Relaxed surfaces of Nd3Cr2MoB12 (C2/m)

Miller indices refer to the conventional cell with roughly a = 7.5 Å, b = 9.6 Å, c = 10.8 Å, beta = 90.1°. A slab's termination, or an adsorbate's site, needn't be the most stable one. Unless it was free, the lattice is the bulk crystal's, which may come from another functional.

A (110) slab (48 B, 8 Cr, 4 Mo and 12 Nd atoms, net moment 1.5 μB), relaxed in r2SCAN:
72
Lattice="6.0743 0 0 0.0014 10.8383 0 0 0 25.8432" pbc="T T F"
B 0.035 1.731 7.899
B 0.005 5.485 7.907
B 6.035 9.033 7.925
B 4.461 1.719 8
B 4.432 5.492 8.016
B 4.413 9.035 8.034
Nd 2.252 3.61 8.124
Nd 2.27 7.239 8.138
Nd 2.277 10.826 8.113
Mo 5.3 3.608 8.861
Cr 5.306 7.247 8.976
Cr 5.301 10.821 8.975
B 0.715 1.77 9.466
B 0.712 5.418 9.455
B 0.697 9.072 9.452
B 3.847 1.767 9.645
B 3.839 5.436 9.655
B 3.835 9.05 9.659
B 2.19 1.786 10.356
B 2.194 5.411 10.358
B 2.184 9.066 10.359
B 5.4 1.793 10.535
B 5.387 5.398 10.533
B 5.38 9.065 10.531
Cr 0.75 0.02 10.942
Cr 0.755 3.587 10.923
Mo 0.732 7.237 10.911
Nd 3.775 0.003 11.766
Nd 3.78 3.604 11.753
Nd 3.776 7.234 11.77
B 1.676 1.791 12.138
B 1.677 5.404 12.15
B 5.92 1.793 12.192
B 5.91 5.408 12.202
B 1.671 9.064 12.151
B 5.903 9.057 12.204
B 4.743 1.781 13.64
B 4.738 5.434 13.643
B 2.901 1.774 13.693
B 2.899 5.439 13.699
B 2.895 9.045 13.706
B 4.725 9.045 13.652
Nd 0.798 3.607 14.077
Nd 0.794 7.235 14.096
Nd 0.796 10.837 14.077
Mo 3.841 3.604 14.933
Cr 3.819 7.257 14.922
Cr 3.822 10.819 14.901
B 5.267 1.773 15.314
B 5.262 5.44 15.309
B 5.246 9.048 15.308
B 2.389 1.773 15.484
B 2.383 5.43 15.491
B 2.383 9.054 15.488
B 0.741 1.793 16.182
B 0.736 5.404 16.19
B 0.725 9.069 16.199
B 3.876 1.766 16.395
B 3.865 5.422 16.397
B 3.86 9.07 16.376
Cr 5.348 0.017 16.868
Cr 5.347 3.593 16.855
Mo 5.342 7.233 16.977
Nd 2.296 0.008 17.731
Nd 2.295 3.601 17.703
Nd 2.304 7.228 17.723
B 0.163 1.803 17.807
B 0.12 9.112 17.848
B 4.619 1.81 17.917
B 0.193 5.354 17.857
B 4.633 5.355 17.918
B 4.546 9.106 17.942

A (010) slab (72 B, 12 Cr, 6 Mo and 18 Nd atoms), relaxed in r2SCAN:
108
Lattice="7.4552 0 0 0.0022 10.8383 0 0 0 28.9021" pbc="T T F"
Nd 7.452 0.001 7.716
Nd 7.422 3.605 7.703
Nd 0.033 7.231 7.708
B 2.004 5.431 8.337
B 5.455 5.406 8.337
B 2.025 1.765 8.351
B 5.425 1.788 8.401
B 2.037 9.051 8.407
B 5.433 9.075 8.351
B 3.734 1.767 8.702
B 3.729 5.419 8.691
B 3.726 9.073 8.703
Mo 2.506 3.606 9.511
Mo 4.951 7.233 9.511
Cr 4.939 0.004 9.592
Cr 4.947 3.602 9.584
Cr 2.511 7.235 9.582
Cr 2.518 10.836 9.59
B 0.932 1.769 9.697
B 6.527 1.783 9.701
B 0.928 5.433 9.693
B 6.53 5.404 9.692
B 0.929 9.056 9.701
B 6.525 9.07 9.698
B 3.742 1.778 10.497
B 3.728 5.419 10.501
B 3.716 9.06 10.498
B 5.38 1.785 11.138
B 2.082 5.414 11.146
B 5.375 5.424 11.145
B 2.077 9.053 11.137
B 2.087 1.789 11.15
B 5.37 9.049 11.151
Nd 0.001 3.605 11.55
Nd 0 0 11.555
Nd 0.001 7.233 11.55
Nd 3.727 0 12.537
Nd 3.727 3.605 12.526
Nd 3.73 7.233 12.525
B 1.663 1.797 12.98
B 5.804 1.779 12.966
B 1.664 5.405 12.966
B 5.793 5.434 12.966
B 5.795 9.042 12.98
B 1.653 9.059 12.966
B 0.014 1.779 13.592
B 0.001 5.419 13.588
B 7.443 9.06 13.592
Cr 1.239 0.012 14.451
B 2.75 1.791 14.451
B 4.697 1.773 14.451
Cr 1.234 3.593 14.451
Mo 6.235 3.604 14.451
B 2.763 5.402 14.451
B 4.694 5.437 14.451
Mo 1.222 7.234 14.451
Cr 6.223 7.245 14.451
B 4.707 9.047 14.451
B 2.76 9.065 14.451
Cr 6.218 10.826 14.451
B 0.014 1.779 15.31
B 0.001 5.419 15.314
B 7.443 9.06 15.31
B 1.663 1.797 15.922
B 5.804 1.779 15.936
B 1.664 5.405 15.936
B 5.793 5.434 15.936
B 5.795 9.042 15.922
B 1.653 9.059 15.936
Nd 3.727 0 16.366
Nd 3.727 3.605 16.376
Nd 3.73 7.233 16.377
Nd 0 0 17.347
Nd 0.001 3.605 17.352
Nd 0.001 7.233 17.352
B 2.087 1.789 17.752
B 5.38 1.785 17.764
B 2.082 5.414 17.757
B 5.375 5.424 17.757
B 5.37 9.049 17.751
B 2.077 9.053 17.765
B 3.742 1.778 18.405
B 3.728 5.419 18.401
B 3.716 9.06 18.404
B 0.932 1.769 19.205
B 6.527 1.783 19.201
B 0.928 5.433 19.209
B 6.53 5.404 19.21
B 0.929 9.056 19.201
B 6.525 9.07 19.204
Cr 4.939 0.004 19.31
Cr 4.947 3.602 19.318
Cr 2.511 7.235 19.32
Cr 2.518 10.836 19.312
Mo 2.506 3.606 19.391
Mo 4.951 7.233 19.391
B 3.734 1.767 20.2
B 3.729 5.419 20.211
B 3.726 9.073 20.199
B 5.425 1.788 20.501
B 2.037 9.051 20.495
B 2.025 1.765 20.551
B 2.004 5.431 20.565
B 5.455 5.406 20.565
B 5.433 9.075 20.551
Nd 7.452 0.001 21.186
Nd 7.422 3.605 21.199
Nd 0.033 7.231 21.194

A (011) slab (72 B, 12 Cr, 6 Mo and 18 Nd atoms), relaxed in r2SCAN:
108
Lattice="7.4552 0 0 0.0022 14.4734 0 0 0 26.2486" pbc="T T F"
B 0.028 13.663 7.943
Nd 7.437 10.787 8.043
Mo 6.197 0.992 8.347
Cr 1.232 0.943 8.468
Nd 7.432 5.615 8.474
B 1.448 13.078 8.474
B 5.949 13.204 8.494
B 1.675 3.086 8.584
B 5.786 3.182 8.594
B 0.843 8.243 8.613
B 6.598 8.237 8.616
B 7.453 2.859 8.833
Nd 3.75 4.908 9.139
B 3.725 7.821 9.093
B 2.098 7.306 9.399
B 5.343 7.298 9.397
B 2.802 2.253 9.577
B 4.664 2.301 9.596
Cr 2.457 9.529 9.556
Cr 4.991 9.538 9.569
B 2.049 11.842 9.556
B 5.417 11.868 9.593
Nd 3.727 14.101 9.677
B 3.743 11.408 9.981
B 7.436 1.72 10.209
Nd 7.453 13.496 10.635
B 1.666 1.313 10.698
B 5.789 1.31 10.672
Mo 1.225 3.691 10.697
Cr 6.232 3.66 10.729
B 1.664 6.005 10.745
B 5.78 5.985 10.749
B 0.949 10.876 10.702
B 6.498 10.889 10.712
Nd 7.453 8.289 11.055
B 7.435 5.602 11.206
B 3.742 10.311 11.341
Nd 3.726 7.608 11.746
B 2.082 9.899 11.839
B 5.386 9.921 11.831
B 2.776 5.028 11.882
B 4.694 5.01 11.864
Mo 2.527 12.234 11.905
Cr 4.952 12.226 11.899
B 2.081 0.123 12.035
B 5.361 0.1 12.008
Nd 3.731 2.399 12.152
B 7.439 4.476 12.532
B 3.726 14.162 12.472
Nd 0 1.734 12.903
B 1.653 4.039 13.009
B 5.793 4.044 12.994
Cr 1.249 6.361 13.131
Cr 6.206 6.354 13.118
B 1.016 13.612 13.141
B 6.441 13.577 13.108
B 5.802 8.676 13.24
B 1.662 8.671 13.255
Nd 7.455 10.98 13.347
B 0.016 8.238 13.717
B 3.731 13.026 13.778
Nd 3.724 10.316 14.098
B 2.094 12.615 14.242
B 5.374 12.592 14.214
Mo 4.928 0.481 14.344
Cr 2.503 0.488 14.35
B 2.069 2.794 14.418
B 5.373 2.816 14.41
B 2.761 7.705 14.386
B 4.679 7.687 14.367
Nd 3.728 5.107 14.504
B 3.713 2.404 14.909
B 0.02 7.113 15.043
Nd 0.002 4.425 15.194
B 0.957 1.826 15.537
B 6.505 1.838 15.548
B 1.675 6.73 15.5
B 5.791 6.709 15.504
Cr 1.223 9.054 15.521
Mo 6.23 9.024 15.552
B 1.666 11.405 15.578
B 5.789 11.402 15.551
Nd 0.004 13.693 15.614
B 0.019 10.995 16.04
B 3.711 1.307 16.268
Nd 3.73 13.087 16.572
B 2.038 0.847 16.656
B 5.406 0.873 16.694
Cr 2.463 3.177 16.68
Cr 4.998 3.186 16.693
B 2.791 10.414 16.653
B 4.653 10.462 16.672
B 2.112 5.416 16.852
B 5.357 5.409 16.851
Nd 3.705 7.807 17.11
B 3.73 4.894 17.157
B 0.003 9.856 17.416
B 0.857 4.477 17.633
B 6.611 4.472 17.636
B 1.669 9.534 17.656
B 5.78 9.629 17.665
Nd 0.023 7.1 17.775
Cr 6.223 11.772 17.781
B 1.509 13.984 17.755
B 6.01 14.111 17.775
Mo 1.258 11.723 17.902
Nd 0.018 1.928 18.207
B 7.43 13.525 18.307

A (021) slab (72 B, 12 Cr, 6 Mo and 18 Nd atoms, net moment 0.7 μB), relaxed in r2SCAN with the first 40 atoms held:
108
Lattice="7.4552 0 0 -3.7254 11.8521 0 0 0 28.5724" pbc="T T F"
B 1.653 1.036 12.032
B 5.812 1.02 12.041
B 2.75 4.941 12.146
B 4.708 4.971 12.159
B -1.65 8.875 12.273
B 1.646 8.891 12.264
Nd 3.73 10.676 12.618
B -0.011 8.638 12.842
B 0.001 4.606 12.942
Cr -1.228 6.628 12.893
Mo 1.218 6.618 12.888
Nd 3.724 2.527 13.15
B 1.654 4.346 13.51
B 5.804 4.361 13.517
B 2.749 8.293 13.63
B 4.719 8.278 13.623
B 2.084 0.286 13.701
B 5.38 0.29 13.719
Nd -0.004 2.12 14.07
B 3.741 0.028 14.276
Cr -1.232 9.9 14.34
B -0.011 7.942 14.414
Cr 1.237 9.923 14.35
Nd 3.734 5.85 14.621
B -1.65 7.681 14.972
B 1.646 7.685 14.99
B -2.745 11.529 15.061
B 2.741 11.545 15.068
B 2.076 3.625 15.181
B 5.382 3.609 15.174
Nd 0.006 5.443 15.541
B 3.729 3.364 15.749
Cr 4.958 1.342 15.798
Mo 2.512 1.352 15.803
B 0.015 11.184 15.849
Nd 3.73 9.147 16.073
B -1.641 10.932 16.427
B 1.655 10.948 16.418
B 0.98 3.03 16.545
B 6.477 3 16.532
B -0.822 6.946 8.056
B 0.797 6.857 8.095
Nd 3.735 0.707 8.171
B -2.079 10.743 8.211
B 2.079 10.723 8.236
Mo -2.397 8.617 8.433
B 3.721 10.627 8.367
Cr 2.479 8.638 8.538
B 3.712 6.83 8.611
Nd -0.015 4.379 8.675
B 2.109 6.393 9.008
B 5.343 6.395 9.052
B 0.922 10.249 9.325
B -0.905 10.272 9.331
B 1.701 2.214 9.425
B 5.743 2.192 9.396
Nd 3.718 4.105 9.572
B 0.011 1.954 9.831
Cr 1.21 0.061 9.968
Cr 6.252 0.052 9.961
B 3.734 9.916 10.032
Nd 0 7.843 10.337
B -2.073 9.63 10.609
B 2.079 9.647 10.622
B 2.77 1.632 10.685
B 4.677 1.616 10.679
B -1.667 5.525 10.757
B 1.661 5.517 10.756
Nd 3.745 7.411 11.178
B 0.004 5.279 11.313
Cr 1.228 3.273 11.39
Mo 6.232 3.288 11.392
B 0.014 1.29 11.464
Nd 0.001 11.111 11.705
B -2.081 6.939 16.642
B 2.073 6.927 16.651
Nd 0.001 8.723 16.986
B 3.711 6.673 17.235
Cr 2.498 4.699 17.296
Mo 4.947 4.677 17.298
B 3.725 2.686 17.364
Nd -0.012 0.559 17.452
B 2.067 2.426 17.939
B 5.394 2.414 17.936
B -0.955 6.347 18.017
B 0.963 6.336 18.011
B -2.067 10.186 18.058
B 2.073 10.197 18.065
Nd 3.727 0.211 18.464
B 3.73 9.917 18.643
Cr 2.511 7.913 18.73
Cr 4.933 7.912 18.741
B 3.713 5.998 18.876
Nd 0.005 3.849 19.109
B 2.035 5.733 19.271
B 5.424 5.754 19.301
B 1.555 1.521 19.441
B -0.913 9.606 19.362
B 0.915 9.57 19.357
B 5.892 1.519 19.455
B 0.024 1.234 20.008
Nd 3.729 3.535 19.969
Cr -2.542 11.246 20.059
Mo 2.487 11.233 20.171
B 3.725 9.199 20.313
B -2.085 9.155 20.439
Nd -0.001 7.281 20.508
B 2.069 9.11 20.501
